Relaxed structures: Pmmn TaNi3(010) on Pmmn Cu3Sn(001)

4 cells of TaNi3(010) on 3 of Cu3Sn(001), with [001] along [100]; the film is strained by −2.5% and −4.7% in the plane and +3.6% along its normal. The learned potential PET-MAD placed the film on the substrate, for up to three pairs of terminations. DFT then relaxed up to 6 Å on each side of the interface, with the rest of the substrate held and the rest of the film rigid, and the same atoms of each slab alone.

The interface (54 Cu, 60 Ni, 18 Sn and 20 Ta atoms), relaxed in r2SCAN+rVV10:
152
Lattice="4.282 0 0 0 16.3784 0 0 0 40.32" pbc="T T F"
Sn 2.14 0.001 7.25
Sn 2.14 5.46 7.25
Sn 2.14 10.92 7.25
Cu 2.141 2.728 7.654
Cu 2.141 8.188 7.654
Cu 2.141 13.647 7.654
Cu 0.002 1.388 8.174
Cu 0 4.071 8.176
Cu 0.002 6.847 8.174
Cu 0 9.53 8.176
Cu 0.002 12.307 8.174
Cu 0 14.99 8.176
Cu 2.141 1.312 9.698
Cu 2.141 4.147 9.697
Cu 2.141 6.771 9.698
Cu 2.141 9.606 9.697
Cu 2.141 12.231 9.698
Cu 2.141 15.066 9.697
Cu 4.281 0.001 10.319
Cu 4.281 5.46 10.319
Cu 4.281 10.92 10.319
Sn 0.002 2.73 10.552
Sn 0.002 8.189 10.552
Sn 0.002 13.649 10.552
Sn 2.141 0 12.056
Sn 2.141 5.46 12.056
Sn 2.141 10.919 12.056
Cu 2.141 2.73 12.242
Cu 2.141 8.189 12.242
Cu 2.141 13.649 12.242
Cu 0 1.378 12.934
Cu 0 4.081 12.934
Cu 0 6.838 12.934
Cu 0 9.541 12.934
Cu 0 12.297 12.934
Cu 0 15 12.934
Cu 2.141 1.351 14.42
Cu 2.141 4.108 14.42
Cu 2.141 6.811 14.42
Cu 2.141 9.568 14.42
Cu 2.141 12.27 14.42
Cu 2.141 15.027 14.42
Cu 4.28 0 15.087
Cu 0.001 5.451 15.084
Cu 0.001 10.928 15.083
Sn 0.001 2.726 15.306
Sn 0.001 8.189 15.291
Sn 0.002 13.653 15.309
Sn 2.136 5.487 16.792
Sn 2.138 10.889 16.787
Sn 2.143 16.376 16.787
Cu 2.15 8.188 16.973
Cu 2.132 2.749 17.074
Cu 2.136 13.634 17.088
Cu 4.253 4.142 17.6
Cu 4.256 12.232 17.599
Cu 0.002 1.32 17.661
Cu 0.009 6.873 17.694
Cu 0.01 9.505 17.694
Cu 0.013 15.06 17.668
Cu 2.181 6.847 19.146
Cu 2.182 9.528 19.145
Cu 2.152 1.271 19.159
Cu 1.936 4.291 19.212
Cu 1.949 12.077 19.201
Cu 2.194 15.126 19.177
Sn 4.095 2.772 19.831
Cu 4.045 5.462 19.825
Cu 4.04 10.915 19.83
Sn 4.136 13.593 19.83
Sn 0.245 8.191 20.1
Cu 0.35 16.371 20.117
Ni 2.744 0.027 21.435
Ni 1.424 6.095 21.41
Ni 1.428 10.316 21.409
Ni 1.444 1.993 21.482
Ni 2.793 4.108 21.496
Ni 2.616 8.209 21.517
Ni 2.785 12.31 21.489
Ni 1.445 14.436 21.489
Ni 0.741 0.025 22.735
Ni 0.759 4.095 22.698
Ta 3.541 6.145 22.703
Ni 0.654 8.21 22.741
Ta 3.543 10.276 22.704
Ni 0.755 12.325 22.693
Ta 3.561 2.05 22.776
Ta 3.56 14.374 22.768
Ni 1.375 6.157 24.018
Ni 2.756 8.21 24.047
Ni 1.376 10.264 24.017
Ni 2.796 12.303 24.048
Ni 2.782 0.021 24.07
Ni 1.391 2.07 24.069
Ni 2.797 4.12 24.053
Ni 1.389 14.351 24.067
Ta 0.622 0.021 25.346
Ta 0.63 4.124 25.326
Ni 3.423 6.165 25.328
Ta 0.611 8.211 25.329
Ni 3.423 10.257 25.327
Ta 0.63 12.298 25.323
Ni 3.438 2.074 25.357
Ni 3.437 14.346 25.354
Ni 2.792 4.121 26.642
Ni 2.786 8.211 26.642
Ni 2.792 12.3 26.64
Ni 2.788 0.021 26.654
Ni 1.377 2.075 26.662
Ni 1.374 6.166 26.652
Ni 1.373 10.255 26.652
Ni 1.377 14.345 26.661
Ni 0.738 0.022 27.961
Ta 3.536 2.068 27.96
Ni 0.738 4.116 27.961
Ta 3.536 6.163 27.96
Ni 0.738 8.211 27.961
Ta 3.536 10.257 27.96
Ni 0.738 12.305 27.961
Ta 3.536 14.352 27.96
Ni 2.79 0.021 29.27
Ni 1.381 2.068 29.251
Ni 2.79 4.115 29.27
Ni 1.381 6.163 29.251
Ni 2.79 8.21 29.27
Ni 1.381 10.257 29.251
Ni 2.79 12.305 29.27
Ni 1.381 14.352 29.251
Ta 0.623 0.021 30.583
Ni 3.434 2.068 30.585
Ta 0.623 4.116 30.583
Ni 3.434 6.163 30.585
Ta 0.623 8.21 30.583
Ni 3.434 10.257 30.585
Ta 0.623 12.305 30.583
Ni 3.434 14.352 30.585
Ni 2.765 0.021 31.884
Ni 1.387 2.068 31.887
Ni 2.765 4.115 31.884
Ni 1.387 6.162 31.887
Ni 2.765 8.21 31.884
Ni 1.387 10.257 31.887
Ni 2.765 12.305 31.884
Ni 1.387 14.351 31.887
Ni 0.7 0.021 33.135
Ta 3.568 2.069 33.062
Ni 0.7 4.115 33.135
Ta 3.568 6.163 33.062
Ni 0.7 8.21 33.135
Ta 3.568 10.258 33.062
Ni 0.7 12.304 33.135
Ta 3.568 14.353 33.062

The strained slab of Pmmn TaNi3(010) alone (60 Ni and 20 Ta atoms), relaxed in r2SCAN+rVV10:
80
Lattice="4.282 0 0 0 16.3784 0 0 0 25.6" pbc="T T F"
Ni 1.364 2.069 6.943
Ni 1.364 6.164 6.943
Ni 1.364 10.258 6.943
Ni 1.364 14.353 6.943
Ni 2.856 0.022 6.963
Ni 2.857 4.116 6.963
Ni 2.857 8.211 6.963
Ni 2.857 12.305 6.963
Ni 0.784 0.022 8.121
Ni 0.784 4.116 8.121
Ni 0.784 8.211 8.121
Ni 0.784 12.306 8.121
Ta 3.525 2.069 8.233
Ta 3.525 6.163 8.233
Ta 3.525 10.258 8.233
Ta 3.525 14.353 8.233
Ni 1.377 2.069 9.538
Ni 1.377 6.163 9.538
Ni 1.377 10.258 9.538
Ni 1.377 14.353 9.538
Ni 2.791 0.022 9.551
Ni 2.791 4.116 9.551
Ni 2.791 8.211 9.551
Ni 2.791 12.306 9.551
Ta 0.63 0.022 10.821
Ni 3.435 2.069 10.822
Ta 0.63 4.116 10.822
Ni 3.435 6.164 10.822
Ta 0.63 8.211 10.821
Ni 3.435 10.258 10.822
Ta 0.63 12.306 10.821
Ni 3.435 14.353 10.822
Ni 2.792 0.022 12.129
Ni 1.378 2.069 12.141
Ni 2.792 4.116 12.129
Ni 1.378 6.164 12.141
Ni 2.792 8.211 12.129
Ni 1.378 10.258 12.141
Ni 2.792 12.306 12.129
Ni 1.378 14.353 12.141
Ni 0.739 0.022 13.442
Ta 3.536 2.069 13.442
Ni 0.739 4.117 13.442
Ta 3.536 6.163 13.442
Ni 0.739 8.211 13.442
Ta 3.536 10.258 13.442
Ni 0.739 12.306 13.442
Ta 3.536 14.353 13.442
Ni 1.381 2.069 14.733
Ni 1.381 6.163 14.733
Ni 1.381 10.258 14.733
Ni 1.381 14.352 14.733
Ni 2.79 0.021 14.752
Ni 2.79 4.116 14.752
Ni 2.79 8.211 14.752
Ni 2.79 12.305 14.752
Ta 0.624 0.022 16.065
Ni 3.434 2.069 16.067
Ta 0.624 4.116 16.065
Ni 3.434 6.163 16.067
Ta 0.624 8.211 16.065
Ni 3.434 10.258 16.067
Ta 0.624 12.306 16.065
Ni 3.434 14.352 16.067
Ni 2.766 0.021 17.365
Ni 1.387 2.068 17.369
Ni 2.766 4.116 17.365
Ni 1.387 6.163 17.369
Ni 2.766 8.211 17.365
Ni 1.387 10.257 17.369
Ni 2.766 12.305 17.365
Ni 1.387 14.352 17.369
Ta 3.569 2.069 18.544
Ta 3.569 6.164 18.544
Ta 3.569 10.259 18.544
Ta 3.569 14.353 18.544
Ni 0.7 0.021 18.617
Ni 0.7 4.116 18.617
Ni 0.7 8.21 18.617
Ni 0.7 12.305 18.617

The interface (54 Cu, 60 Ni, 18 Sn and 20 Ta atoms), relaxed in r2SCAN+rVV10:
152
Lattice="4.282 0 0 0 16.3784 0 0 0 40.32" pbc="T T F"
Sn 2.14 0.001 6.837
Sn 2.14 5.46 6.837
Sn 2.14 10.92 6.837
Cu 2.141 2.728 7.24
Cu 2.141 8.188 7.24
Cu 2.141 13.647 7.24
Cu 0.002 1.388 7.76
Cu 0 4.071 7.763
Cu 0.002 6.847 7.76
Cu 0 9.53 7.763
Cu 0.002 12.307 7.76
Cu 0 14.99 7.763
Cu 2.141 1.312 9.284
Cu 2.141 4.147 9.284
Cu 2.141 6.771 9.284
Cu 2.141 9.606 9.284
Cu 2.141 12.231 9.284
Cu 2.141 15.066 9.284
Cu 4.281 0.001 9.905
Cu 4.281 5.46 9.905
Cu 4.281 10.92 9.905
Sn 0.002 2.73 10.139
Sn 0.002 8.189 10.139
Sn 0.002 13.649 10.139
Sn 2.141 0 11.642
Sn 2.141 5.46 11.642
Sn 2.141 10.919 11.642
Cu 2.141 2.73 11.828
Cu 2.141 8.189 11.828
Cu 2.141 13.649 11.828
Cu 0 1.378 12.521
Cu 0 4.081 12.521
Cu 0 6.838 12.521
Cu 0 9.541 12.521
Cu 0 12.297 12.521
Cu 0 15 12.521
Cu 2.141 1.351 14.006
Cu 2.141 4.108 14.006
Cu 2.141 6.811 14.006
Cu 2.141 9.568 14.006
Cu 2.141 12.27 14.006
Cu 2.141 15.027 14.006
Cu 0 0.033 14.704
Cu 4.25 5.428 14.705
Cu 0 10.924 14.672
Sn 4.276 8.187 14.818
Sn 0.004 2.718 14.949
Sn 0.004 13.658 14.86
Cu 2.123 8.272 16.324
Sn 2.14 0.098 16.426
Sn 2.072 5.337 16.413
Sn 2.148 10.91 16.421
Cu 2.151 13.621 16.431
Cu 4.193 6.795 17.143
Cu 0.005 14.968 17.24
Cu 4.273 1.304 17.287
Cu 4.224 4.107 17.259
Cu 4.261 9.468 17.285
Cu 0.035 12.355 17.302
Cu 2.087 2.849 17.618
Cu 2.047 7.118 18.371
Cu 2.155 14.843 18.539
Cu 2.219 12.303 18.66
Cu 2.061 9.628 18.872
Cu 2.023 0.936 19.158
Cu 2.663 4.925 19.162
Sn 4.182 2.616 19.488
Cu 4.14 10.823 19.502
Sn 4.252 8.096 19.617
Cu 4.15 16.155 19.584
Sn 0.201 13.484 19.907
Cu 0.528 5.21 20.442
Ni 2.023 3.104 20.721
Ni 2.117 7.124 20.705
Ni 1.918 11.274 20.786
Ni 1.975 15.394 20.782
Ta 2.708 1.039 21.955
Ni 4.198 3.161 21.992
Ni 4.226 7.153 21.992
Ta 2.67 9.267 21.957
Ni 4.136 11.364 21.958
Ni 4.164 15.304 21.955
Ta 2.664 5.14 22.072
Ta 2.546 13.322 22.076
Ni 0.526 1.039 23.28
Ni 1.939 3.079 23.315
Ni 1.957 7.216 23.307
Ni 0.504 9.257 23.291
Ni 1.89 11.275 23.339
Ni 1.912 15.398 23.328
Ni 0.54 5.155 23.38
Ni 0.457 13.336 23.404
Ni 2.573 1.058 24.608
Ta 4.058 3.088 24.6
Ni 2.584 5.15 24.645
Ta 4.066 7.21 24.601
Ni 2.562 9.236 24.605
Ta 4.019 11.275 24.611
Ni 2.537 13.341 24.638
Ta 4.035 15.403 24.606
Ni 0.513 1.057 25.944
Ni 1.93 3.101 25.922
Ni 1.93 7.198 25.922
Ni 0.51 9.243 25.945
Ni 1.91 11.289 25.929
Ni 1.916 15.389 25.927
Ni 0.511 5.149 25.952
Ni 0.493 13.34 25.952
Ta 2.668 1.055 27.243
Ni 4.152 3.103 27.244
Ta 2.668 5.15 27.243
Ni 4.152 7.198 27.244
Ta 2.668 9.244 27.243
Ni 4.152 11.292 27.244
Ta 2.668 13.339 27.243
Ni 4.152 15.387 27.244
Ni 0.511 1.054 28.532
Ni 0.511 5.149 28.532
Ni 0.511 9.243 28.532
Ni 0.511 13.338 28.532
Ni 1.921 3.102 28.557
Ni 1.921 7.197 28.557
Ni 1.921 11.291 28.557
Ni 1.921 15.386 28.557
Ni 2.569 1.055 29.856
Ta 4.04 3.102 29.862
Ni 2.569 5.149 29.856
Ta 4.04 7.197 29.862
Ni 2.569 9.244 29.856
Ta 4.04 11.291 29.862
Ni 2.569 13.339 29.856
Ta 4.04 15.386 29.862
Ni 1.89 3.101 31.119
Ni 1.89 7.195 31.119
Ni 1.89 11.29 31.119
Ni 1.89 15.385 31.119
Ni 0.519 1.055 31.155
Ni 0.519 5.149 31.155
Ni 0.519 9.244 31.155
Ni 0.519 13.339 31.155
Ta 2.701 1.053 32.409
Ta 2.701 5.148 32.409
Ta 2.701 9.242 32.409
Ta 2.701 13.337 32.409
Ni 4.122 3.101 32.499
Ni 4.122 7.196 32.499
Ni 4.122 11.29 32.499
Ni 4.122 15.385 32.499
Ni 1.887 3.1 33.556
Ni 1.887 7.195 33.556
Ni 1.887 11.29 33.556
Ni 1.887 15.384 33.556

The strained slab of Pmmn TaNi3(010) alone (60 Ni and 20 Ta atoms), relaxed in r2SCAN+rVV10:
80
Lattice="4.282 0 0 0 16.3784 0 0 0 25.92" pbc="T T F"
Ni 1.893 3.1 6.635
Ni 1.891 7.198 6.636
Ni 1.892 11.291 6.635
Ni 1.892 15.389 6.636
Ni 4.127 3.104 7.681
Ni 4.125 7.197 7.681
Ni 4.126 11.292 7.681
Ni 4.126 15.385 7.681
Ta 2.72 1.056 7.79
Ta 2.717 5.15 7.788
Ta 2.718 9.245 7.789
Ta 2.717 13.339 7.789
Ni 0.525 1.056 9.031
Ni 0.523 5.15 9.03
Ni 0.524 9.245 9.031
Ni 0.524 13.339 9.031
Ni 1.884 3.103 9.073
Ni 1.883 7.197 9.073
Ni 1.884 11.292 9.072
Ni 1.884 15.386 9.073
Ni 2.57 1.056 10.335
Ta 4.03 3.103 10.329
Ni 2.568 5.15 10.334
Ta 4.029 7.198 10.329
Ni 2.569 9.245 10.334
Ta 4.03 11.292 10.328
Ni 2.568 13.339 10.334
Ta 4.03 15.387 10.329
Ni 1.916 3.103 11.644
Ni 1.916 7.198 11.644
Ni 1.916 11.292 11.644
Ni 1.916 15.387 11.644
Ni 0.511 1.056 11.665
Ni 0.51 5.151 11.665
Ni 0.51 9.245 11.665
Ni 0.51 13.34 11.665
Ta 2.666 1.056 12.961
Ni 4.15 3.104 12.961
Ta 2.666 5.15 12.961
Ni 4.15 7.198 12.961
Ta 2.666 9.245 12.961
Ni 4.15 11.293 12.961
Ta 2.666 13.339 12.961
Ni 4.15 15.387 12.961
Ni 0.508 1.055 14.249
Ni 0.508 5.149 14.249
Ni 0.508 9.244 14.249
Ni 0.508 13.339 14.249
Ni 1.919 3.103 14.275
Ni 1.919 7.197 14.275
Ni 1.919 11.292 14.275
Ni 1.919 15.387 14.275
Ni 2.567 1.056 15.574
Ta 4.038 3.103 15.58
Ni 2.567 5.15 15.574
Ta 4.038 7.197 15.58
Ni 2.567 9.245 15.574
Ta 4.038 11.292 15.58
Ni 2.567 13.339 15.574
Ta 4.038 15.387 15.58
Ni 1.888 3.101 16.836
Ni 1.888 7.196 16.836
Ni 1.888 11.291 16.836
Ni 1.888 15.385 16.836
Ni 0.517 1.055 16.872
Ni 0.517 5.15 16.872
Ni 0.517 9.245 16.872
Ni 0.517 13.339 16.872
Ta 2.699 1.054 18.126
Ta 2.699 5.148 18.126
Ta 2.699 9.243 18.126
Ta 2.699 13.338 18.126
Ni 4.12 3.102 18.216
Ni 4.12 7.197 18.216
Ni 4.12 11.291 18.216
Ni 4.12 15.386 18.216
Ni 1.885 3.101 19.274
Ni 1.885 7.196 19.274
Ni 1.885 11.29 19.274
Ni 1.885 15.385 19.274

The interface (54 Cu, 60 Ni, 18 Sn and 20 Ta atoms), relaxed in r2SCAN+rVV10:
152
Lattice="4.282 0 0 0 16.3784 0 0 0 40.32" pbc="T T F"
Sn 2.14 0.001 7.114
Sn 2.14 5.46 7.114
Sn 2.14 10.92 7.114
Cu 2.141 2.728 7.518
Cu 2.141 8.188 7.518
Cu 2.141 13.647 7.518
Cu 0.002 1.388 8.038
Cu 0 4.071 8.04
Cu 0.002 6.847 8.038
Cu 0 9.53 8.04
Cu 0.002 12.307 8.038
Cu 0 14.99 8.04
Cu 2.141 1.312 9.562
Cu 2.141 4.147 9.561
Cu 2.141 6.771 9.562
Cu 2.141 9.606 9.561
Cu 2.141 12.231 9.562
Cu 2.141 15.066 9.561
Cu 4.281 0.001 10.183
Cu 4.281 5.46 10.183
Cu 4.281 10.92 10.183
Sn 0.002 2.73 10.416
Sn 0.002 8.189 10.416
Sn 0.002 13.649 10.416
Sn 2.141 0 11.92
Sn 2.141 5.46 11.92
Sn 2.141 10.919 11.92
Cu 2.141 2.73 12.106
Cu 2.141 8.189 12.106
Cu 2.141 13.649 12.106
Cu 0 1.378 12.798
Cu 0 4.081 12.798
Cu 0 6.838 12.798
Cu 0 9.541 12.798
Cu 0 12.297 12.798
Cu 0 15 12.798
Cu 2.141 1.351 14.284
Cu 2.141 4.108 14.284
Cu 2.141 6.811 14.284
Cu 2.141 9.568 14.284
Cu 2.141 12.27 14.284
Cu 2.141 15.027 14.284
Cu 0.012 0 14.939
Cu 4.279 5.456 14.958
Cu 4.279 10.924 14.958
Sn 4.279 2.739 15.145
Sn 0.006 8.189 15.129
Sn 4.279 13.64 15.15
Sn 2.175 16.376 16.609
Sn 2.134 5.457 16.694
Sn 2.133 10.918 16.694
Cu 2.155 8.187 16.789
Cu 2.139 2.766 16.936
Cu 2.137 13.611 16.949
Cu 0.04 1.317 17.435
Cu 0.034 15.062 17.445
Cu 4.272 4.127 17.466
Cu 0.015 6.879 17.51
Cu 0.015 9.495 17.512
Cu 4.27 12.245 17.466
Cu 2.239 1.26 18.97
Cu 2.161 6.832 18.989
Cu 2.161 9.539 18.989
Cu 2.218 15.131 18.978
Cu 2.387 4.244 19.278
Cu 2.384 12.125 19.278
Sn 0.279 2.668 19.647
Cu 0.231 5.509 19.643
Cu 0.231 10.86 19.646
Sn 0.271 13.698 19.646
Sn 4.073 8.185 19.947
Cu 3.816 16.371 20.221
Ni 1.494 0 21.382
Ni 1.113 4.119 21.523
Ni 1.618 8.184 21.461
Ni 1.114 12.253 21.524
Ta 2.743 5.962 21.588
Ta 2.74 10.408 21.588
Ta 2.664 2.123 21.653
Ta 2.66 14.252 21.654
Ni 0.661 6.125 22.849
Ni 3.633 8.185 22.78
Ni 0.659 10.247 22.848
Ni 3.569 16.376 22.806
Ni 0.598 2.058 22.881
Ni 0.596 14.314 22.882
Ni 3.502 4.083 22.991
Ni 3.499 12.289 22.989
Ta 1.462 8.186 24.101
Ta 1.413 16.375 24.093
Ni 2.853 2.039 24.199
Ta 1.38 4.105 24.2
Ni 2.901 6.15 24.175
Ni 2.9 10.223 24.175
Ta 1.379 12.267 24.199
Ni 2.852 14.332 24.199
Ni 3.555 8.186 25.448
Ni 3.521 16.375 25.447
Ni 0.644 2.032 25.499
Ni 3.513 4.089 25.525
Ni 0.665 6.157 25.495
Ni 0.664 10.215 25.495
Ni 3.512 12.283 25.525
Ni 0.644 14.34 25.5
Ta 2.764 2.034 26.8
Ni 1.288 4.094 26.812
Ta 2.776 6.149 26.788
Ni 1.293 8.186 26.793
Ta 2.776 10.225 26.788
Ni 1.288 12.278 26.812
Ta 2.764 14.339 26.8
Ni 1.275 16.375 26.786
Ni 0.647 2.042 28.101
Ni 3.517 4.093 28.115
Ni 0.647 6.137 28.101
Ni 3.517 8.187 28.115
Ni 0.647 10.232 28.101
Ni 3.517 12.282 28.115
Ni 0.647 14.326 28.101
Ni 3.517 16.377 28.115
Ni 2.881 2.045 29.406
Ta 1.387 4.091 29.424
Ni 2.881 6.14 29.406
Ta 1.387 8.185 29.424
Ni 2.881 10.234 29.406
Ta 1.387 12.28 29.424
Ni 2.881 14.329 29.406
Ta 1.387 16.374 29.424
Ni 0.664 2.043 30.696
Ni 3.51 4.092 30.678
Ni 0.664 6.138 30.696
Ni 3.51 8.186 30.678
Ni 0.664 10.233 30.696
Ni 3.51 12.281 30.678
Ni 0.664 14.327 30.696
Ni 3.51 16.375 30.678
Ta 2.796 2.044 32.004
Ta 2.796 6.139 32.004
Ta 2.796 10.234 32.004
Ta 2.796 14.328 32.004
Ni 1.237 4.09 32.083
Ni 1.237 8.185 32.083
Ni 1.237 12.28 32.083
Ni 1.237 16.374 32.083
Ni 0.67 2.044 33.264
Ni 3.434 4.091 33.264
Ni 0.67 6.138 33.264
Ni 3.434 8.186 33.264
Ni 0.67 10.233 33.264
Ni 3.434 12.281 33.264
Ni 0.67 14.327 33.264
Ni 3.434 16.375 33.264

The strained slab of Pmmn TaNi3(010) alone (60 Ni and 20 Ta atoms), relaxed in r2SCAN+rVV10:
80
Lattice="4.282 0 0 0 16.3784 0 0 0 25.6" pbc="T T F"
Ni 1.321 4.092 6.926
Ni 1.321 8.186 6.925
Ni 1.321 12.281 6.925
Ni 1.321 16.376 6.925
Ta 2.714 2.045 7.07
Ta 2.714 6.139 7.07
Ta 2.714 10.234 7.069
Ta 2.714 14.329 7.07
Ni 0.637 2.045 8.237
Ni 3.553 4.092 8.212
Ni 0.637 6.139 8.237
Ni 3.553 8.187 8.212
Ni 0.637 10.234 8.237
Ni 3.553 12.281 8.211
Ni 0.637 14.329 8.237
Ni 3.553 16.376 8.212
Ni 2.883 2.045 9.531
Ta 1.415 4.092 9.499
Ni 2.883 6.14 9.531
Ta 1.414 8.187 9.499
Ni 2.883 10.234 9.531
Ta 1.414 12.281 9.499
Ni 2.883 14.329 9.531
Ta 1.415 16.376 9.5
Ni 3.533 4.092 10.841
Ni 3.533 8.187 10.841
Ni 3.533 12.281 10.841
Ni 3.533 16.376 10.841
Ni 0.654 2.045 10.86
Ni 0.654 6.139 10.86
Ni 0.654 10.234 10.86
Ni 0.654 14.328 10.86
Ni 1.297 4.092 12.149
Ni 1.297 8.187 12.149
Ni 1.297 12.281 12.149
Ni 1.297 16.376 12.149
Ta 2.778 2.045 12.156
Ta 2.778 6.14 12.156
Ta 2.778 10.235 12.156
Ta 2.778 14.329 12.156
Ni 3.526 -0.001 13.468
Ni 0.656 2.043 13.454
Ni 3.526 4.093 13.468
Ni 0.656 6.138 13.454
Ni 3.526 8.188 13.468
Ni 0.656 10.232 13.454
Ni 3.526 12.283 13.468
Ni 0.656 14.327 13.454
Ni 2.889 2.046 14.759
Ta 1.396 4.091 14.776
Ni 2.889 6.14 14.759
Ta 1.396 8.186 14.776
Ni 2.889 10.235 14.759
Ta 1.396 12.281 14.776
Ni 2.889 14.33 14.759
Ta 1.396 16.375 14.776
Ni 0.673 2.044 16.049
Ni 3.519 4.092 16.03
Ni 0.673 6.139 16.049
Ni 3.519 8.187 16.03
Ni 0.673 10.234 16.049
Ni 3.519 12.282 16.03
Ni 0.673 14.328 16.049
Ni 3.519 16.376 16.03
Ta 2.805 2.045 17.356
Ni 1.246 4.091 17.435
Ta 2.805 6.14 17.356
Ni 1.246 8.186 17.435
Ta 2.805 10.234 17.356
Ni 1.246 12.28 17.435
Ta 2.805 14.329 17.356
Ni 1.246 16.375 17.435
Ni 0.678 2.044 18.617
Ni 3.442 4.092 18.617
Ni 0.678 6.139 18.617
Ni 3.442 8.187 18.617
Ni 0.678 10.234 18.617
Ni 3.442 12.281 18.617
Ni 0.678 14.328 18.617
Ni 3.442 16.376 18.617
